Relaxed structures: P4/mbm YB4(100) on I41/a SrZnF4(112)

2 cells of YB4(100) on 1 of SrZnF4(112), with [010] along [11-1]; the film is strained by −2.3% and −4.4% in the plane and +0.9% along its normal. The learned potential PET-MAD placed the film on the substrate, for up to three pairs of terminations. DFT then relaxed up to 6 Å on each side of the interface, with the rest of the substrate held and the rest of the film rigid, and the same atoms of each slab alone.

The interface (64 B, 48 F, 12 Sr, 16 Y and 12 Zn atoms), relaxed in r2SCAN+rVV10:
152
Lattice="6.9337 0 0 0 7.6744 0 0 0 46.08" pbc="T T F"
F 1.486 0.562 6.627
F 0.668 4.002 6.582
F 3.843 6.045 6.675
F 4.163 1.636 7.062
Sr 3.053 3.898 7.448
Zn 3.116 7.642 7.39
Sr 6.605 1.849 7.471
Zn 6.704 5.424 7.731
F 5.428 4.032 7.994
F 6.085 7.189 8.17
F 1.585 5.677 8.339
F 1.681 2.374 8.789
F 3.295 7.492 9.335
F 5.974 2.141 9.836
F 3.553 4.119 9.911
F 6.376 5.351 10.263
Zn 1.922 1.928 10.634
Zn 5.301 3.761 10.619
Sr 5.368 7.614 10.621
Sr 1.916 5.789 10.695
F 0.879 0.327 10.941
F 3.632 1.596 11.436
F 1.25 3.528 11.474
F 3.974 6.078 11.952
F 5.429 3.515 12.546
F 1.22 6.066 13.024
F 5.771 0.322 13.062
F 1.576 1.609 13.561
Zn 0.563 0 13.847
Sr 4.03 1.919 13.847
Sr 0.563 3.837 13.847
Zn 4.03 5.756 13.847
F 3.017 4.147 14.133
F 5.755 5.434 14.632
F 3.373 7.365 14.67
F 6.098 2.241 15.148
F 0.618 7.352 15.742
F 3.343 2.228 16.22
F 0.961 4.159 16.258
F 3.7 5.446 16.757
Sr 2.687 0 17.043
Zn 6.153 1.919 17.043
Zn 2.687 3.837 17.043
Sr 6.153 5.756 17.043
F 5.14 0.31 17.329
F 0.945 1.596 17.828
F 5.497 3.528 17.866
F 1.288 6.078 18.344
F 2.742 3.515 18.938
F 2.995 0.246 19.419
F 5.309 6 19.354
F 5.786 1.613 19.789
Zn 4.788 0.025 20.007
Sr 1.261 1.899 20.218
Zn 1.612 5.628 20.159
Sr 4.898 3.842 20.408
F 0.392 4.153 20.367
F 0.793 7.236 20.919
F 3.11 5.31 21.288
F 3.346 2.13 21.379
F 4.707 7.45 21.912
F 6.754 2.111 22.444
F 6.036 5.028 22.805
Zn 3.777 1.586 23.145
Sr 6.915 7.282 23.137
F 4.321 3.406 23.474
Sr 3.905 5.89 23.744
F 2.103 0.698 23.815
F 1.627 5.324 23.863
Zn 6.359 3.314 23.968
F 4.859 0.515 24.221
F 2.628 2.945 25.398
B 6.385 3.004 26.016
Y 1.361 4.976 26.035
Y 1.488 0.94 26.064
B 6.495 6.794 26.057
B 3.235 2.969 26.824
B 3.222 6.745 26.772
B 4.887 2.966 26.944
B 4.872 6.792 26.91
B 6.099 0.255 27.247
B 6.117 1.818 27.213
B 6.112 4.109 27.28
B 6.102 5.671 27.285
B 0.41 2.958 27.544
B 0.396 6.801 27.639
B 2.037 2.953 27.972
B 2.043 6.788 27.993
B 5.845 2.948 28.51
Y 3.934 0.992 28.594
Y 3.93 4.919 28.601
B 5.862 6.809 28.557
Y 0.449 1.025 29.579
B 2.368 2.959 29.646
Y 0.443 4.892 29.591
B 2.356 6.798 29.668
B 5.527 2.947 30.239
B 5.513 6.799 30.256
B 3.881 2.959 30.604
B 3.873 6.799 30.626
B 2.641 0.266 30.901
B 2.648 1.824 30.892
B 2.647 4.101 30.89
B 2.643 5.659 30.901
B 1.411 2.958 31.162
B 1.41 6.795 31.174
B 6.705 2.939 31.521
B 6.705 6.777 31.521
B 2.903 2.969 32.143
B 2.903 6.806 32.143
Y 4.834 1.04 32.205
Y 4.834 4.878 32.205
Y 1.368 1.04 33.144
Y 1.368 4.877 33.144
B 6.37 2.969 33.205
B 6.37 6.806 33.205
B 3.237 2.941 33.827
B 3.237 6.779 33.827
B 4.878 2.951 34.182
B 4.878 6.788 34.182
B 6.107 0.261 34.459
B 6.112 1.821 34.46
B 6.107 4.098 34.459
B 6.112 5.658 34.46
B 0.404 2.961 34.739
B 0.404 6.798 34.739
B 2.039 2.956 35.122
B 2.039 6.794 35.122
B 5.845 2.959 35.698
B 5.845 6.796 35.698
Y 3.905 1.035 35.8
Y 3.905 4.872 35.8
Y 0.505 1.04 36.765
B 2.407 2.957 36.802
Y 0.505 4.877 36.765
B 2.407 6.794 36.802
B 5.528 2.955 37.389
B 5.528 6.792 37.389
B 3.885 2.959 37.708
B 3.885 6.796 37.708
B 2.655 0.255 38.096
B 2.653 1.824 38.096
B 2.655 4.092 38.096
B 2.653 5.662 38.096
B 1.438 2.958 38.486
B 6.724 2.957 38.532
B 1.438 6.795 38.486
B 6.724 6.794 38.532
Y 4.848 1.037 39.312
B 3.054 2.958 39.3
Y 4.848 4.874 39.312
B 3.054 6.795 39.3

The slab of I41/a SrZnF4(112) alone (48 F, 12 Sr and 12 Zn atoms), relaxed in r2SCAN+rVV10:
72
Lattice="6.9337 0 0 0 7.6744 0 0 0 30.72" pbc="T T F"
F 0.668 4.002 6.507
F 1.486 0.562 6.552
F 3.843 6.045 6.599
F 4.163 1.636 6.987
Zn 3.116 7.642 7.315
Sr 6.605 1.849 7.396
Sr 3.053 3.898 7.373
Zn 6.704 5.424 7.655
F 5.428 4.032 7.919
F 6.085 7.189 8.095
F 1.585 5.677 8.264
F 1.681 2.374 8.714
F 3.295 7.492 9.259
F 5.974 2.141 9.761
F 3.553 4.119 9.836
F 6.376 5.351 10.187
Zn 5.301 3.761 10.544
Sr 5.368 7.614 10.546
Zn 1.922 1.928 10.559
Sr 1.916 5.789 10.62
F 0.879 0.327 10.866
F 3.632 1.596 11.361
F 1.25 3.528 11.399
F 3.974 6.078 11.877
F 5.429 3.515 12.471
F 1.22 6.066 12.949
F 5.771 0.322 12.986
F 1.576 1.609 13.485
Zn 0.563 0 13.772
Sr 4.03 1.919 13.772
Sr 0.563 3.837 13.772
Zn 4.03 5.756 13.772
F 3.017 4.147 14.058
F 5.755 5.434 14.557
F 3.373 7.365 14.595
F 6.098 2.241 15.073
F 0.618 7.352 15.667
F 3.343 2.228 16.145
F 0.961 4.159 16.183
F 3.7 5.446 16.681
Sr 2.687 0 16.968
Zn 6.153 1.919 16.968
Zn 2.687 3.837 16.968
Sr 6.153 5.756 16.968
F 5.14 0.31 17.254
F 0.945 1.596 17.753
F 5.497 3.528 17.791
F 1.288 6.078 18.269
F 2.742 3.515 18.863
F 5.454 6.065 19.306
F 3.084 0.345 19.366
F 5.838 1.597 19.873
Sr 4.796 3.807 20.116
Sr 1.345 1.984 20.191
Zn 1.42 5.839 20.193
Zn 4.796 7.667 20.159
F 0.337 4.255 20.566
F 3.167 5.485 20.898
F 0.745 7.457 20.974
F 3.416 2.114 21.474
F 5.042 7.219 22.003
F 5.13 3.915 22.473
F 0.636 2.41 22.642
F 1.298 5.571 22.817
Zn 0.017 4.183 23.058
Sr 0.111 0.076 23.339
Zn 3.599 1.966 23.417
Sr 3.669 5.709 23.363
F 2.555 0.295 23.742
F 2.882 3.563 24.14
F 5.223 1.355 24.18
F 6.047 5.606 24.213

The strained slab of P4/mbm YB4(100) alone (64 B and 16 Y atoms), relaxed in r2SCAN+rVV10:
80
Lattice="6.9337 0 0 0 7.6744 0 0 0 26.88" pbc="T T F"
Y 1.556 1.121 6.8
B 6.752 3.039 6.811
Y 1.556 4.958 6.8
B 6.752 6.876 6.811
B 3.481 3.039 7.637
B 5.118 3.039 7.645
B 3.481 6.877 7.637
B 5.118 6.876 7.645
B 6.34 0.336 8.015
B 6.34 1.905 8.014
B 6.34 4.173 8.015
B 6.34 5.742 8.014
B 0.627 3.039 8.404
B 0.627 6.876 8.404
B 2.26 3.039 8.747
B 2.26 6.877 8.747
Y 4.164 1.122 9.322
B 6.089 3.039 9.309
Y 4.164 4.959 9.322
B 6.089 6.876 9.309
Y 0.661 1.12 10.338
Y 0.661 4.957 10.338
B 2.573 3.042 10.428
B 2.573 6.879 10.428
B 5.728 3.037 11.016
B 5.728 6.874 11.016
B 4.094 3.041 11.396
B 4.094 6.879 11.396
B 2.859 0.345 11.657
B 2.861 1.905 11.658
B 2.859 4.182 11.657
B 2.861 5.742 11.658
B 1.626 3.039 11.941
B 1.626 6.876 11.941
B 6.919 3.02 12.288
B 6.919 6.857 12.288
B 3.117 3.05 12.91
B 3.117 6.887 12.91
Y 5.047 1.121 12.973
Y 5.047 4.958 12.973
Y 1.581 1.121 13.911
Y 1.581 4.958 13.911
B 6.584 3.05 13.973
B 6.584 6.887 13.973
B 3.45 3.022 14.595
B 3.45 6.859 14.595
B 5.091 3.032 14.95
B 5.091 6.869 14.95
B 6.321 0.342 15.226
B 6.325 1.902 15.228
B 6.321 4.179 15.226
B 6.325 5.739 15.228
B 0.618 3.042 15.507
B 0.618 6.879 15.507
B 2.252 3.037 15.889
B 2.252 6.875 15.889
B 6.059 3.039 16.465
B 6.059 6.877 16.465
Y 4.118 1.116 16.567
Y 4.118 4.953 16.567
Y 0.719 1.121 17.532
Y 0.719 4.958 17.532
B 2.621 3.038 17.57
B 2.621 6.875 17.57
B 5.742 3.036 18.157
B 5.742 6.873 18.157
B 4.099 3.039 18.476
B 4.099 6.877 18.476
B 2.869 0.336 18.863
B 2.867 1.905 18.864
B 2.869 4.173 18.863
B 2.867 5.742 18.864
B 0.004 3.038 19.3
B 1.652 3.039 19.253
B 0.004 6.875 19.3
B 1.652 6.876 19.253
Y 5.062 1.118 20.079
B 3.268 3.039 20.067
Y 5.062 4.955 20.079
B 3.268 6.876 20.067
